Relaxed surfaces of SmRhO3 (P21/m)

Miller indices refer to the conventional cell with roughly a = 9.0 Å, b = 7.6 Å, c = 5.1 Å, beta = 96.5°. A slab's termination, or an adsorbate's site, needn't be the most stable one. Unless it was free, the lattice is the bulk crystal's, which may come from another functional.

A (10-1) slab (54 O, 18 Rh and 18 Sm atoms), relaxed in r2SCAN+rVV10:
90
Lattice="7.5961 0 0 0 9.868 0 0 0 29.3284" pbc="T T F"
Sm 1.899 5.514 8.089
O 3.967 8.484 8.424
O 7.427 8.484 8.424
Sm 5.697 0.138 8.515
O 5.697 2.708 8.451
O 4.08 5.368 8.838
O 7.314 5.368 8.838
Rh 3.91 3.266 9.028
Rh 7.484 3.266 9.028
O 0.237 1.292 9.06
O 3.561 1.292 9.06
Sm 1.899 9.49 9.163
O 1.899 3.797 9.407
O 1.899 7.166 9.4
Rh 3.826 7.189 9.958
Rh 7.568 7.189 9.958
Sm 5.697 4.984 10.643
O 5.697 7.256 10.628
O 5.697 0.483 10.661
O 4.124 3.031 11.006
O 7.27 3.031 11.006
Rh 0.02 1.004 11.085
Rh 3.778 1.004 11.085
O 0.436 8.866 11.073
O 3.362 8.866 11.073
O 1.899 1.578 11.589
O 0.378 5.774 11.571
O 3.42 5.774 11.571
Sm 1.899 3.985 11.678
Sm 5.697 8.765 12.312
Sm 1.899 7.572 12.363
Sm 5.697 2.548 13.044
O 5.697 4.925 13.007
O 4.196 0.711 13.128
O 7.198 0.711 13.128
Rh 3.833 5.469 13.606
Rh 7.561 5.469 13.606
O 4.218 7.51 13.571
O 7.176 7.51 13.571
O 0.354 3.452 13.666
O 3.444 3.452 13.666
Sm 1.899 1.604 13.905
O 1.899 9.182 13.982
O 1.899 5.986 14.055
Rh 0 9.229 14.664
Rh 3.798 9.229 14.664
O 5.697 2.603 15.273
O 5.697 9.275 15.346
Sm 5.697 6.986 15.424
Rh 0.035 3.12 15.722
Rh 3.763 3.12 15.722
O 4.152 5.138 15.662
O 7.242 5.138 15.662
O 0.42 1.079 15.757
O 3.378 1.079 15.757
O 0.398 7.878 16.2
O 3.4 7.878 16.2
O 1.899 3.664 16.321
Sm 1.899 6.042 16.284
Sm 5.697 1.017 16.966
Sm 1.899 9.692 17.016
Sm 5.697 4.604 17.65
O 5.697 7.011 17.74
O 4.176 2.815 17.757
O 7.218 2.815 17.757
Rh 3.818 7.585 18.243
Rh 7.576 7.585 18.243
O 0.326 5.558 18.322
O 3.472 5.558 18.322
O 4.234 9.592 18.255
O 7.16 9.592 18.255
O 1.899 1.333 18.7
Sm 1.899 3.605 18.685
O 1.899 8.106 18.668
Rh 0.028 1.4 19.37
Rh 3.77 1.4 19.37
O 5.697 1.423 19.928
O 5.697 4.792 19.921
Sm 5.697 8.967 20.165
Rh 0.112 5.324 20.3
Rh 3.686 5.324 20.3
O 4.035 7.297 20.268
O 7.359 7.297 20.268
O 0.282 3.221 20.49
O 3.516 3.221 20.49
Sm 1.899 8.452 20.814
O 0.169 0.105 20.905
O 3.629 0.105 20.905
O 1.899 5.881 20.877
Sm 5.697 3.076 21.239

A (100) slab (36 O, 12 Rh and 12 Sm atoms), relaxed in r2SCAN+rVV10:
60
Lattice="5.1458 0 0 0 7.5961 0 0 0 32.6773" pbc="T T F"
O 2.359 3.946 7.877
O 2.359 7.448 7.877
Sm 3.304 1.899 8.428
O 0.16 5.697 8.595
Rh 0.749 3.864 8.969
Rh 0.749 7.53 8.969
O 1.27 1.899 9.234
Sm 3.113 5.697 9.186
O 4.061 0.411 10.064
O 4.061 3.387 10.064
O 1.399 4.167 10.814
O 1.399 7.227 10.814
Sm 0.364 1.899 11.363
O 3.72 5.697 11.471
Rh 3.109 3.814 11.825
Rh 3.109 7.58 11.825
O 2.51 1.899 12.094
Sm 0.67 5.697 12.42
O 4.784 0.404 12.989
O 4.784 3.394 12.989
O 2.198 4.21 13.705
O 2.198 7.184 13.705
Sm 3.321 1.899 14.216
O 4.974 5.697 14.553
Rh 0.464 0.025 14.844
Rh 0.464 3.773 14.844
O 1.197 1.899 15.124
Sm 2.897 5.697 15.383
O 3.89 0.346 15.975
O 3.89 3.452 15.975
O 1.256 4.144 16.702
O 1.256 7.25 16.702
Sm 2.249 1.899 17.295
O 3.949 5.697 17.553
Rh 4.682 3.823 17.834
Rh 4.682 7.571 17.834
O 0.171 1.899 18.125
Sm 1.825 5.697 18.461
O 2.947 0.412 18.973
O 2.947 3.386 18.973
O 0.362 4.202 19.688
O 0.362 7.192 19.688
Sm 4.476 1.899 20.257
O 2.635 5.697 20.583
Rh 2.036 0.016 20.852
Rh 2.036 3.782 20.852
O 1.426 1.899 21.206
Sm 4.782 5.697 21.315
O 3.747 0.369 21.864
O 3.747 3.429 21.864
O 1.085 4.209 22.613
O 1.085 7.186 22.613
O 3.876 5.697 23.444
Sm 2.032 1.899 23.491
Rh 4.397 0.066 23.708
Rh 4.397 3.732 23.708
O 4.986 1.899 24.083
Sm 1.842 5.697 24.249
O 2.787 0.148 24.801
O 2.787 3.65 24.801

A (11-1) slab (54 O, 18 Rh and 18 Sm atoms), relaxed in r2SCAN+rVV10 with the first 31 atoms held:
90
Lattice="9.1749 0 0 -2.3096 9.5939 0 0 0 28.2842" pbc="T T F"
Rh 1.99 5.554 12.151
Sm 0.317 1.929 12.549
O -1.407 9.189 12.511
O 5.301 7.711 12.59
O 0.684 7.011 12.852
O 5.739 4.685 12.998
Rh 0.55 9.078 13.024
O 2.729 1.53 13.174
Rh 6.521 2.774 13.236
Sm -0.93 5.355 13.215
O 1.166 3.996 13.287
O 7.278 0.879 13.482
O 3.211 5.896 13.714
O 2.501 9.014 13.65
Sm 3.695 3.659 13.801
Rh 5.134 6.311 14.142
Sm 6.574 8.963 14.483
O 7.767 3.608 14.634
O 7.057 6.726 14.57
O 5.3 2.149 14.802
Rh 6.057 0.253 15.048
O -0.073 8.626 14.997
O 0.674 1.498 15.11
Sm 2.023 7.267 15.069
Rh 0.543 3.544 15.26
O 4.529 7.937 15.286
O 0.409 5.61 15.432
Sm 3.086 1.099 15.736
O 4.968 4.911 15.694
O 2.5 3.433 15.773
Rh -0.896 7.068 16.133
O 1.703 1.768 7.986
O 3.15 5.693 8.549
Rh 4.702 4.593 8.554
O 1.383 7.861 8.6
Sm 3.355 0.462 8.8
O -0.51 3.132 8.996
Sm 1.864 3.823 9.059
Rh 3.327 7.614 9.14
O 5.678 0.058 9.342
O 4.135 2.684 9.268
Rh 0.384 1.255 9.383
O 5.334 7.465 9.634
O -1.232 9.004 9.587
O 6.172 4.287 9.74
Sm 6.654 2.088 9.793
Rh 8.035 4.718 10.142
O 0.79 5.209 10.541
Sm 0.294 7.468 10.536
O 1.5 2.247 10.677
O 8.175 0.637 10.875
O 2.825 7.109 11.044
Rh 6.623 8.322 11.019
O 3.556 0.032 11.145
Sm 4.983 5.81 11.154
O 7.433 6.405 11.242
Rh 3.457 2.1 11.264
O 3.315 4.151 11.426
O 7.841 3.342 11.748
O 5.412 1.956 11.759
Sm 3.697 9.209 11.762
O 7.158 1.071 16.515
Sm 6.543 3.405 16.542
O 2.378 9.224 16.509
O 6.946 8.507 16.833
Rh -0.047 1.001 16.982
O -0.165 3.032 17.108
O 2.829 6.234 17.067
Rh 3.655 4.281 17.236
O 7.513 5.466 17.177
O 4.4 2.363 17.423
Sm 5.224 6.967 17.439
O 1.884 0.787 17.586
Sm 0.806 5.193 17.734
O 0.269 7.462 17.752
Rh 2.198 8.029 18.111
Sm 6.111 0.869 18.578
O 4.962 4.969 18.586
O 2.287 3.599 18.664
O 4.021 8.273 18.753
O 8.471 0.566 18.87
Rh 3.006 1.722 18.889
O 6.969 2.976 18.968
Rh 6.918 5.016 19.027
Sm -1.132 8.748 19.126
O 1.626 9.557 19.244
O 6.748 6.932 19.287
Sm 0.108 2.618 19.495
O -0.372 4.87 19.641
O 1.674 1.179 20.263

A (121) slab (72 O, 24 Rh and 24 Sm atoms), relaxed in r2SCAN+rVV10:
120
Lattice="10.8872 0 0 5.0516 11.3824 0 0 0 26.3799" pbc="T T F"
O 1.274 0.985 7.716
O 8.455 2.936 7.868
O 5.786 7.04 7.985
O 13.379 8.968 8.046
O 8.359 10.018 7.999
O 4.443 1.442 8.202
O 11.359 10.679 8.448
O 11.311 3.844 8.461
Sm 10.225 1.705 8.62
Rh 6.58 10.64 8.583
Sm 6.588 1.821 8.716
Rh 9.371 4.505 8.721
Sm 7.988 7.761 8.937
Sm 2.675 2.375 8.976
Rh 5.591 5.321 8.966
Rh 13.341 10.675 8.978
O 3.416 4.617 9.059
O 7.593 5.497 9.099
Sm 4.328 8.203 9.184
Rh 12.369 5.341 9.287
O 15.403 10.713 9.29
Rh 9.52 11.069 9.272
O 10.446 6.224 9.377
Sm 11.553 8.354 9.367
O 6.435 8.963 9.883
O 2.534 0.116 10.035
O 8.304 1.139 10.074
O 5.908 3.532 10.059
O 13.447 6.978 10.115
O 9.565 9.216 10.166
O 9.263 4.04 10.619
O 11.257 1.826 10.707
O 5.433 6.291 10.703
O 12.838 9.789 10.669
O 5.53 0.762 10.756
O 3.395 2.532 11.219
O 12.236 4.709 11.153
O 8.343 7.075 11.267
Sm 7.235 4.864 11.426
Sm 3.628 4.995 11.447
Rh 9.387 2.202 11.457
Sm 5.542 10.821 11.483
Rh 6.448 7.854 11.591
O 4.528 8.715 11.718
Rh 5.432 2.543 11.779
O 11.366 7.725 11.822
Rh 13.419 8.218 11.773
Sm 10.357 5.635 11.958
Sm 3.659 0.117 12.144
Sm 7.272 0.058 12.123
Rh 1.49 2.867 12.058
Rh 9.44 8.596 12.092
O 7.462 2.522 12.316
O 9.532 0.398 12.393
O 7.546 9.367 12.427
O 1.68 1.064 12.912
O 10.482 3.238 12.855
O 5.373 4.339 12.866
O 3.078 6.668 12.929
O 10.541 10.148 12.929
O 4.891 1.558 13.451
O 2.596 3.887 13.514
O 8.375 4.988 13.525
O 6.289 7.162 13.468
O 13.368 9.46 13.451
O 9.325 7.828 13.987
O 5.475 10.241 13.953
O 11.395 5.704 14.064
Sm 4.311 8.108 14.236
Rh 6.48 5.359 14.322
Sm 11.584 8.168 14.257
Rh 14.468 11.012 14.288
Sm 8.5 2.591 14.422
Rh 5.437 0.008 14.607
O 7.491 0.501 14.558
Rh 2.538 5.683 14.601
O 8.493 10.893 14.661
Rh 1.521 0.372 14.789
Sm 4.342 3.23 14.933
Rh 9.469 6.024 14.923
Sm 7.479 8.787 14.896
Sm 11.621 3.362 14.954
O 10.514 1.151 15.113
O 6.621 3.517 15.227
O 4.575 5.694 15.161
O 13.326 7.464 15.624
O 2.537 1.935 15.677
O 7.6 6.4 15.673
O 11.071 9.819 15.71
O 9.594 4.186 15.761
O 14.343 10.392 16.214
O 5.409 1.247 16.265
O 12.948 4.694 16.321
O 10.553 7.086 16.306
O 5.435 8.11 16.345
O 6.586 10.645 16.496
O 8.411 2.002 17.003
Sm 12.355 11.254 17.013
Rh 6.487 2.885 17.093
Rh 14.389 8.539 17.108
O 8.505 8.896 17.09
Sm 3.642 0.023 17.196
O 11.264 2.729 17.281
O 4.553 3.609 17.321
Sm 10.869 0.465 17.443
Rh 2.378 2.905 17.414
Sm 5.294 5.85 17.404
Rh 10.568 8.933 17.402
Rh 9.486 3.721 17.659
Sm 12.269 6.405 17.664
Sm 8.632 6.521 17.76
Rh 6.441 8.969 17.797
O 7.546 4.382 17.919
O 12.549 8.929 17.932
O 3.526 6.784 18.178
O 10.529 10.64 18.334
O 2.183 1.186 18.395
O 4.662 9.591 18.381
O 10.402 5.29 18.512
O 6.696 7.241 18.664

A (20-1) slab (54 O, 18 Rh and 18 Sm atoms), relaxed in r2SCAN+rVV10 with the first 39 atoms held:
90
Lattice="7.5961 0 0 0 12.8933 0 0 0 27.6131" pbc="T T F"
O 0.423 4.794 11.607
O 3.375 4.794 11.607
Rh 3.829 11.804 11.613
Rh 7.565 11.804 11.613
O 5.697 3.082 11.826
O 1.899 12.452 11.848
Sm 5.697 8.82 12.14
O 0.346 9.942 12.399
O 3.452 9.942 12.399
Sm 5.697 5.16 12.725
Sm 5.697 0.987 12.751
O 4.195 7.153 12.851
O 7.199 7.153 12.851
O 0.397 2.137 13.173
O 3.401 2.137 13.173
Sm 1.899 4.129 13.298
Sm 1.899 8.303 13.272
O 4.144 12.241 13.625
O 7.25 12.241 13.625
Sm 1.899 0.47 13.883
O 1.899 6.208 14.197
O 5.697 9.731 14.176
O 4.221 4.495 14.416
O 7.173 4.495 14.416
Rh 0.031 10.379 14.41
Rh 3.767 10.379 14.41
O 1.899 11.105 14.714
Rh 0 6.494 14.801
Rh 3.798 6.494 14.801
O 5.697 1.882 14.888
Rh 3.829 2.608 15.192
Rh 7.565 2.608 15.192
O 0.423 8.492 15.186
O 3.375 8.492 15.186
O 1.899 3.256 15.427
O 5.697 6.779 15.405
Sm 5.697 12.517 15.719
O 0.346 0.746 15.978
O 3.452 0.746 15.978
O 5.697 8.765 7.794
O 1.899 8.524 8.119
Rh 3.827 8.09 8.246
Rh 7.567 8.09 8.246
O 0.237 6.233 8.884
O 3.561 6.233 8.884
Sm 5.697 4.632 8.955
Sm 5.697 10.603 9.247
O 3.922 3.393 9.253
O 7.472 3.393 9.253
Sm 1.899 4.606 9.629
O 0.338 11.341 9.593
O 3.46 11.341 9.593
Sm 1.899 0.387 9.819
O 4.193 8.598 10.12
O 7.201 8.598 10.12
Sm 1.899 9.671 10.224
O 1.899 2.487 10.6
O 5.697 6.04 10.614
O 4.133 0.783 10.771
O 7.261 0.783 10.771
Rh 0.019 6.68 10.877
Rh 3.779 6.68 10.877
O 1.899 7.436 11.101
Rh 0.003 2.768 11.2
Rh 3.795 2.768 11.2
O 5.697 11.073 11.393
Sm 5.697 4.694 16.419
Sm 5.697 8.766 16.445
O 4.19 10.93 16.412
O 7.204 10.93 16.412
O 0.365 5.846 16.707
O 3.433 5.846 16.707
Sm 1.899 7.762 16.908
Sm 1.899 12.038 16.978
O 4.069 3.143 17.164
O 7.325 3.143 17.164
Sm 1.899 4.211 17.343
O 5.697 0.651 17.723
O 1.899 9.925 17.655
Rh 0.092 1.287 17.911
Rh 3.706 1.287 17.911
O 3.962 8.327 17.958
O 7.432 8.327 17.958
Rh 3.81 10.212 18.235
Rh 7.584 10.212 18.235
O 1.899 1.969 18.287
O 0.281 12.319 18.792
O 3.517 12.319 18.792
O 5.697 10.305 18.91
Sm 5.697 12.344 19.523

A (100) slab (54 O, 18 Rh and 18 Sm atoms), relaxed in r2SCAN+rVV10 with the first 36 atoms held:
90
Lattice="5.1458 0 0 0 7.5961 0 0 0 41.6451" pbc="T T F"
Sm 2.908 5.697 15.385
O 3.893 0.346 15.98
O 3.893 3.452 15.98
O 1.252 4.144 16.698
O 1.252 7.25 16.698
Sm 2.238 1.899 17.293
O 3.952 5.697 17.552
Rh 4.685 3.829 17.839
Rh 4.685 7.565 17.839
O 0.168 1.899 18.121
Sm 1.822 5.697 18.465
O 2.942 0.397 18.962
O 2.942 3.401 18.962
O 0.356 4.221 19.709
O 0.356 7.173 19.709
Sm 4.461 1.899 20.258
O 2.684 5.697 20.587
Rh 2.059 0 20.823
Rh 2.059 3.798 20.823
O 1.434 1.899 21.058
Sm 4.803 5.697 21.387
O 3.762 0.423 21.936
O 3.762 3.375 21.936
O 1.176 4.195 22.683
O 1.176 7.199 22.683
Sm 2.296 1.899 23.18
O 3.95 5.697 23.524
Rh 4.579 0.031 23.806
Rh 4.579 3.767 23.806
O 0.166 1.899 24.093
Sm 1.88 5.697 24.352
O 2.866 0.346 24.947
O 2.866 3.452 24.947
O 0.225 4.144 25.665
O 0.225 7.25 25.665
Sm 1.211 1.899 26.26
O 2.362 3.946 7.878
O 2.362 7.448 7.878
Sm 3.308 1.899 8.43
O 0.162 5.697 8.595
Rh 0.751 3.864 8.97
Rh 0.751 7.53 8.97
O 1.273 1.899 9.233
Sm 3.116 5.697 9.187
O 4.063 0.411 10.065
O 4.063 3.387 10.065
O 1.402 4.168 10.814
O 1.402 7.226 10.814
Sm 0.368 1.899 11.363
O 3.722 5.697 11.473
Rh 3.112 3.814 11.826
Rh 3.112 7.58 11.826
O 2.513 1.899 12.097
Sm 0.674 5.697 12.42
O 4.786 0.404 12.988
O 4.786 3.394 12.988
O 2.201 4.21 13.707
O 2.201 7.184 13.707
Sm 3.326 1.899 14.218
O 4.979 5.697 14.551
Rh 0.465 0.025 14.843
Rh 0.465 3.773 14.843
O 1.199 1.899 15.123
O 2.919 5.697 26.522
Rh 3.653 3.823 26.802
Rh 3.653 7.571 26.802
O 4.285 1.899 27.094
Sm 0.792 5.697 27.427
O 1.917 0.412 27.938
O 1.917 3.386 27.938
O 4.478 4.202 28.657
O 4.478 7.192 28.657
Sm 3.444 1.899 29.225
O 1.605 5.697 29.548
Rh 1.006 0.016 29.819
Rh 1.006 3.782 29.819
O 0.396 1.899 30.172
Sm 3.75 5.697 30.282
O 2.716 0.37 30.831
O 2.716 3.428 30.831
O 0.055 4.209 31.58
O 0.055 7.185 31.58
O 2.845 5.697 32.412
Sm 1.002 1.899 32.458
Rh 3.367 0.066 32.675
Rh 3.367 3.732 32.675
O 3.956 1.899 33.05
Sm 0.81 5.697 33.215
O 1.756 0.148 33.767
O 1.756 3.65 33.767

A (10-1) slab (90 O, 30 Rh and 30 Sm atoms), relaxed in r2SCAN+rVV10 with the first 58 atoms held:
150
Lattice="7.5961 0 0 0 9.868 0 0 0 38.681" pbc="T T F"
O 5.697 2.605 15.256
O 5.697 9.276 15.331
Sm 5.697 6.988 15.433
O 0.423 1.083 15.747
O 3.375 1.083 15.747
Rh 0.031 3.124 15.709
Rh 3.767 3.124 15.709
O 4.144 5.144 15.652
O 7.25 5.144 15.652
O 0.397 7.907 16.243
O 3.401 7.907 16.243
O 1.899 3.69 16.256
Sm 1.899 6.096 16.3
Sm 5.697 1.019 16.922
Sm 1.899 9.718 17.083
Sm 5.697 4.641 17.705
O 5.697 7.047 17.749
O 4.195 2.83 17.762
O 7.199 2.83 17.762
Rh 3.829 7.613 18.296
Rh 7.565 7.613 18.296
O 4.221 9.654 18.257
O 7.173 9.654 18.257
O 0.346 5.593 18.352
O 3.452 5.593 18.352
Sm 1.899 3.749 18.572
O 1.899 1.461 18.674
O 1.899 8.132 18.749
Rh 0 1.508 19.34
Rh 3.798 1.508 19.34
O 5.697 4.752 19.932
O 5.697 1.555 20.007
Sm 5.697 9.135 20.109
O 4.144 7.291 20.329
O 7.25 7.291 20.329
O 0.423 3.231 20.424
O 3.375 3.231 20.424
Rh 0.031 5.271 20.385
Rh 3.767 5.271 20.385
O 0.397 0.186 20.919
O 3.401 0.186 20.919
O 1.899 5.837 20.932
Sm 1.899 8.243 20.976
Sm 5.697 3.166 21.598
Sm 1.899 1.997 21.759
O 4.195 4.978 22.438
O 7.199 4.978 22.438
Sm 5.697 6.788 22.381
O 5.697 9.194 22.425
O 4.221 1.933 22.934
O 7.173 1.933 22.934
O 0.346 7.741 23.029
O 3.452 7.741 23.029
Rh 3.829 9.761 22.972
Rh 7.565 9.761 22.972
Sm 1.899 5.896 23.248
O 1.899 0.411 23.425
O 1.899 3.608 23.35
Sm 1.899 5.515 8.089
O 3.967 8.49 8.424
O 7.427 8.49 8.424
Sm 5.697 0.141 8.521
O 5.697 2.712 8.457
O 4.08 5.37 8.837
O 7.314 5.37 8.837
Rh 3.911 3.27 9.033
Rh 7.483 3.27 9.033
O 0.237 1.296 9.065
O 3.561 1.296 9.065
Sm 1.899 9.493 9.164
O 1.899 3.801 9.41
O 1.899 7.17 9.396
Rh 3.826 7.192 9.957
Rh 7.569 7.192 9.957
Sm 5.697 4.99 10.645
O 5.697 7.261 10.629
O 5.697 0.481 10.669
O 4.124 3.032 11.01
O 7.27 3.032 11.01
Rh 0.021 1.003 11.088
Rh 3.777 1.003 11.088
O 0.436 8.865 11.076
O 3.362 8.865 11.076
O 1.899 1.581 11.589
O 0.38 5.778 11.568
O 3.418 5.778 11.568
Sm 1.899 3.99 11.679
Sm 5.697 8.761 12.321
Sm 1.899 7.569 12.365
Sm 5.697 2.545 13.028
O 5.697 4.925 13.007
O 4.194 0.705 13.13
O 7.2 0.705 13.13
Rh 3.832 5.471 13.607
Rh 7.563 5.471 13.607
O 4.216 7.509 13.585
O 7.178 7.509 13.585
O 0.348 3.451 13.669
O 3.45 3.451 13.669
Sm 1.899 1.601 13.905
O 1.899 9.179 13.987
O 1.899 5.993 14.063
Rh 0.007 9.232 14.672
Rh 3.791 9.232 14.672
Rh 3.805 3.652 24.009
Rh 7.589 3.652 24.009
O 5.697 6.891 24.618
O 5.697 3.705 24.694
Sm 5.697 1.416 24.776
O 4.146 9.433 25.012
O 7.248 9.433 25.012
O 0.418 5.375 25.096
O 3.38 5.375 25.096
Rh 0.034 7.413 25.074
Rh 3.764 7.413 25.074
O 0.396 2.311 25.551
O 3.402 2.311 25.551
Sm 1.899 0.471 25.653
O 1.899 7.959 25.674
Sm 5.697 5.315 26.316
Sm 1.899 4.123 26.36
Sm 5.697 8.894 27.002
O 5.697 1.436 27.092
O 4.178 7.106 27.113
O 7.216 7.106 27.113
Rh 3.819 2.013 27.593
Rh 7.575 2.013 27.593
O 4.234 4.019 27.605
O 7.16 4.019 27.605
O 0.326 9.853 27.671
O 3.472 9.853 27.671
O 1.899 2.535 28.012
Sm 1.899 7.894 28.036
O 1.899 5.624 28.052
Rh 0.028 5.692 28.724
Rh 3.771 5.692 28.724
O 5.697 5.715 29.285
O 5.697 9.083 29.271
Sm 5.697 3.391 29.517
O 4.035 1.72 29.616
O 7.359 1.72 29.616
Rh 0.113 9.615 29.648
Rh 3.685 9.615 29.648
O 0.282 7.514 29.844
O 3.516 7.514 29.844
O 1.899 0.305 30.224
Sm 1.899 2.875 30.16
O 0.169 4.395 30.257
O 3.629 4.395 30.257
Sm 5.697 7.369 30.592

A (121) slab (108 O, 36 Rh and 36 Sm atoms), relaxed in r2SCAN+rVV10 with the first 66 atoms held:
180
Lattice="10.8872 0 0 5.0516 11.3824 0 0 0 32.037" pbc="T T F"
O 3.074 6.674 12.935
O 10.544 10.15 12.932
O 1.677 1.047 12.993
O 4.895 1.551 13.445
O 6.293 7.179 13.387
O 13.364 9.459 13.448
O 8.384 5.002 13.522
O 2.575 3.894 13.562
O 9.343 7.814 13.957
O 5.466 10.232 14.038
O 11.38 5.712 14.09
Sm 4.333 8.099 14.212
Rh 6.472 5.361 14.266
Sm 11.586 8.194 14.297
Rh 14.442 11.011 14.313
Sm 8.453 2.648 14.427
O 7.477 0.509 14.527
Rh 5.444 0 14.604
Rh 2.526 5.691 14.604
O 8.462 10.874 14.681
Sm 7.486 8.734 14.781
Rh 1.497 0.372 14.895
Sm 4.353 3.189 14.912
Rh 9.466 6.021 14.942
Sm 11.606 3.283 14.996
O 4.559 5.671 15.118
O 10.473 1.151 15.171
O 6.596 3.568 15.252
O 13.364 7.488 15.647
O 7.555 6.38 15.686
O 2.575 1.924 15.76
O 9.646 4.204 15.821
O 11.044 9.831 15.764
O 14.262 10.335 16.216
O 5.395 1.233 16.277
O 12.865 4.708 16.273
O 10.544 7.051 16.39
O 5.466 8.159 16.351
O 6.425 10.971 16.785
O 8.384 2.006 16.866
O 8.462 8.869 16.919
Sm 12.303 11.256 17.041
Rh 6.472 2.785 17.142
Rh 14.442 8.518 17.095
Sm 8.668 11.35 17.125
Sm 5.535 5.805 17.256
Rh 2.526 3.157 17.433
O 4.559 3.665 17.356
Rh 10.495 8.848 17.433
O 11.38 2.648 17.51
Sm 10.404 0.509 17.61
Rh 9.466 3.529 17.724
Sm 12.322 6.345 17.74
Sm 8.688 6.44 17.825
Rh 6.548 9.178 17.771
O 12.528 8.827 17.947
O 7.555 4.307 17.999
O 3.678 6.725 18.08
O 4.637 9.537 18.515
O 10.446 10.645 18.475
O 3.074 1.605 18.593
O 10.544 5.08 18.589
O 6.728 7.36 18.65
O 6.293 2.109 19.044
O 2.477 4.389 19.105
O 9.947 7.865 19.102
O 1.27 1.005 7.725
O 8.46 2.936 7.879
O 5.771 7.031 7.96
O 13.38 8.98 8.044
O 8.353 10.033 7.99
O 4.443 1.45 8.205
O 11.359 10.684 8.447
O 11.311 3.843 8.479
Sm 10.228 1.711 8.644
Rh 6.576 10.655 8.586
Sm 6.59 1.815 8.715
Rh 9.373 4.506 8.726
Sm 7.993 7.762 8.901
Sm 2.677 2.378 8.989
Rh 5.583 5.318 8.952
Rh 13.344 10.683 8.987
O 3.416 4.617 9.069
O 7.589 5.5 9.078
Sm 4.325 8.203 9.168
Rh 12.366 5.339 9.302
O 15.404 10.723 9.311
Rh 9.517 11.073 9.268
O 10.451 6.226 9.375
Sm 11.558 8.358 9.363
O 6.436 8.96 9.827
O 2.53 0.122 10.045
O 5.911 3.533 10.048
O 8.305 1.144 10.09
O 13.444 6.983 10.116
O 9.568 9.217 10.143
O 9.273 4.044 10.628
O 11.263 1.819 10.742
O 5.428 6.299 10.681
O 12.833 9.792 10.674
O 5.523 0.756 10.753
O 3.387 2.535 11.239
O 12.234 4.696 11.172
O 8.348 7.087 11.232
Sm 7.239 4.872 11.4
Sm 3.623 5.004 11.447
Rh 9.389 2.207 11.478
Rh 6.45 7.869 11.533
Sm 5.536 10.834 11.515
O 4.532 8.725 11.71
Rh 5.431 2.543 11.765
O 11.369 7.73 11.836
Rh 13.418 8.224 11.772
Sm 10.362 5.64 11.982
Sm 7.269 0.07 12.122
Rh 1.486 2.86 12.1
Rh 9.45 8.603 12.065
Sm 3.645 0.129 12.16
O 7.457 2.543 12.302
O 9.531 0.408 12.429
O 7.543 9.383 12.378
O 5.371 4.338 12.833
O 10.481 3.241 12.881
O 7.65 10.201 19.204
O 13.427 11.298 19.156
O 9.326 2.749 19.608
O 0.512 0.613 19.735
O 5.478 5.156 19.659
Rh 6.484 0.297 19.937
Sm 4.324 3.027 19.877
Sm 11.588 3.087 19.915
Rh 3.571 5.936 19.972
Sm 13.546 8.899 20.055
O 12.539 6.81 20.201
Rh 2.539 0.614 20.272
O 8.489 5.814 20.327
Rh 10.49 6.315 20.265
Sm 7.485 3.705 20.522
Rh 6.571 6.67 20.504
Rh 9.468 0.95 20.559
Sm 9.398 9.535 20.59
Sm 5.782 9.667 20.637
O 4.583 0.621 20.798
O 4.673 7.452 20.805
O 11.675 9.843 20.865
O 7.594 1.338 21.295
O 2.446 2.4 21.284
O 11.075 4.747 21.363
O 7.593 8.24 21.356
O 14.635 10.495 21.409
O 10.551 2.013 21.948
O 3.453 5.322 21.894
O 10.464 7.557 21.921
O 5.44 3.035 21.992
O 7.11 11.006 21.989
O 6.585 5.579 22.21
O 8.504 3.816 22.726
Sm 12.35 6.181 22.674
O 13.457 8.313 22.663
Rh 11.542 9.2 22.735
Rh 3.504 3.466 22.769
Sm 8.696 6.336 22.869
Sm 5.292 0.778 23.048
O 5.432 9.039 22.959
O 9.604 9.922 22.968
Rh 10.565 3.856 23.05
Sm 5.028 6.777 23.136
Rh 7.438 9.221 23.085
Sm 1.379 1.342 23.322
Rh 14.535 10.033 23.311
Sm 8.629 1.446 23.393
Rh 6.445 3.884 23.451
O 12.549 3.855 23.59
O 12.597 10.696 23.558
O 3.526 1.707 23.832
O 4.668 4.506 24.047
O 10.529 5.559 23.993
O 7.25 7.508 24.077
O 10.397 0.221 24.158
O 6.699 2.151 24.312
